Relaxed structures: I41/a CaWO4(001) on P4/nmm WO3(001)

1 cell of CaWO4(001) on 1 of WO3(001), with [010] along [100]; the film is strained by +1.6% and +1.6% in the plane and −1.4% along its normal. The learned potential PET-MAD placed the film on the substrate, for up to three pairs of terminations. DFT then relaxed up to 6 Å on each side of the interface, with the rest of the substrate held and the rest of the film rigid, and the same atoms of each slab alone.

The interface (7 Ca, 64 O and 19 W atoms), relaxed in r2SCAN+rVV10:
90
Lattice="5.3025 0 0 0 5.3025 0 0 0 57.6" pbc="T T F"
O 0 2.65 7.298
W 0.006 2.653 8.983
O 1.346 4.006 9.248
O 3.942 3.998 9.248
O 1.351 1.299 9.258
O 3.949 1.298 9.26
W 2.656 0.001 9.674
O 5.3 2.655 11.306
O 2.653 5.3 11.392
W 0 2.651 13.061
O 1.326 1.326 13.317
O 3.977 1.326 13.317
O 1.326 3.977 13.317
O 3.977 3.977 13.317
W 2.651 0 13.574
O 0 2.651 15.228
O 2.651 0 15.327
W 0 2.651 16.981
O 1.326 1.326 17.238
O 3.977 1.326 17.238
O 1.326 3.977 17.238
O 3.977 3.977 17.238
W 2.651 0 17.494
O 0 2.651 19.148
O 2.651 0 19.247
W 0 2.651 20.901
O 1.326 1.326 21.158
O 3.977 1.326 21.158
O 1.326 3.977 21.158
O 3.977 3.977 21.158
W 2.651 0 21.415
O 0 2.651 23.069
O 2.651 0 23.168
W 0 2.651 24.822
O 1.326 1.326 25.078
O 3.977 1.326 25.078
O 1.326 3.977 25.078
O 3.977 3.977 25.078
W 2.667 0.004 25.329
O 5.118 2.589 27.028
O 2.76 0.029 27.072
O 1.494 3.752 28.737
O 1.167 1.111 28.833
W 5.272 2.456 28.769
O 3.807 1.425 29.199
O 4.151 4.069 29.162
W 2.627 5.085 29.193
O 0.479 2.712 30.932
O 2.225 5.121 30.892
O 4.768 5.255 31.802
W 0.142 3.751 32.358
Ca 2.904 0.914 32.708
O 4.185 2.848 33.291
O 1.56 4.173 33.396
O 1.445 1.612 34.388
O 4.238 0.104 34.481
Ca 2.857 3.529 35.286
W 0.215 0.877 35.443
O 4.697 2.212 36.327
O 1.062 4.885 36.359
O 2.027 2.123 37.152
O 3.716 4.952 37.15
W 2.872 0.885 38.138
Ca 0.221 3.535 38.138
O 1.638 0.035 39.125
O 4.115 1.724 39.119
O 1.64 2.686 39.925
O 4.113 4.375 39.93
Ca 0.222 0.883 40.913
W 2.872 3.536 40.914
O 3.715 2.298 41.9
O 2.028 4.777 41.898
O 1.065 2.301 42.701
O 4.678 4.774 42.703
Ca 2.873 0.884 43.689
W 0.22 3.536 43.689
O 4.289 2.686 44.676
O 1.464 4.375 44.67
O 4.261 0.057 45.513
O 1.489 1.703 45.513
W 0.221 0.884 46.475
Ca 2.873 3.533 46.513
O 4.668 2.136 47.433
O 1.075 4.934 47.43
O 1.961 2.192 48.334
O 3.779 4.875 48.34
W 2.867 0.882 49.224
Ca 0.219 3.534 49.185
O 4.028 1.771 50.206
O 1.699 5.298 50.201

The strained slab of I41/a CaWO4(001) alone (7 Ca, 28 O and 7 W atoms), relaxed in r2SCAN+rVV10:
42
Lattice="5.3025 0 0 0 5.3025 0 0 0 32" pbc="T T F"
O 1.105 2.406 6.722
O 4.65 4.709 6.722
Ca 2.878 0.904 7.743
W 0.226 3.557 7.721
O 4.222 2.638 8.608
O 1.533 4.474 8.609
O 4.283 0.035 9.479
O 1.475 1.772 9.479
W 0.228 0.904 10.438
Ca 2.878 3.555 10.42
O 4.703 2.16 11.408
O 1.054 4.951 11.411
O 2.034 2.14 12.238
O 3.723 4.97 12.236
W 2.879 0.902 13.224
Ca 0.228 3.553 13.224
O 1.645 0.052 14.211
O 4.122 1.742 14.205
O 1.647 2.703 15.011
O 4.12 4.392 15.016
Ca 0.229 0.901 15.999
W 2.879 3.554 16
O 3.722 2.316 16.986
O 2.035 4.794 16.984
O 1.072 2.318 17.788
O 4.686 4.792 17.789
Ca 2.88 0.902 18.775
W 0.227 3.554 18.775
O 4.296 2.703 19.763
O 1.471 4.393 19.756
O 4.268 0.075 20.599
O 1.496 1.721 20.599
W 0.228 0.902 21.561
Ca 2.88 3.551 21.599
O 4.675 2.154 22.519
O 1.082 4.951 22.516
O 1.968 2.21 23.42
O 3.786 4.892 23.426
W 2.874 0.899 24.31
Ca 0.226 3.551 24.271
O 1.706 0.013 25.288
O 4.035 1.789 25.292
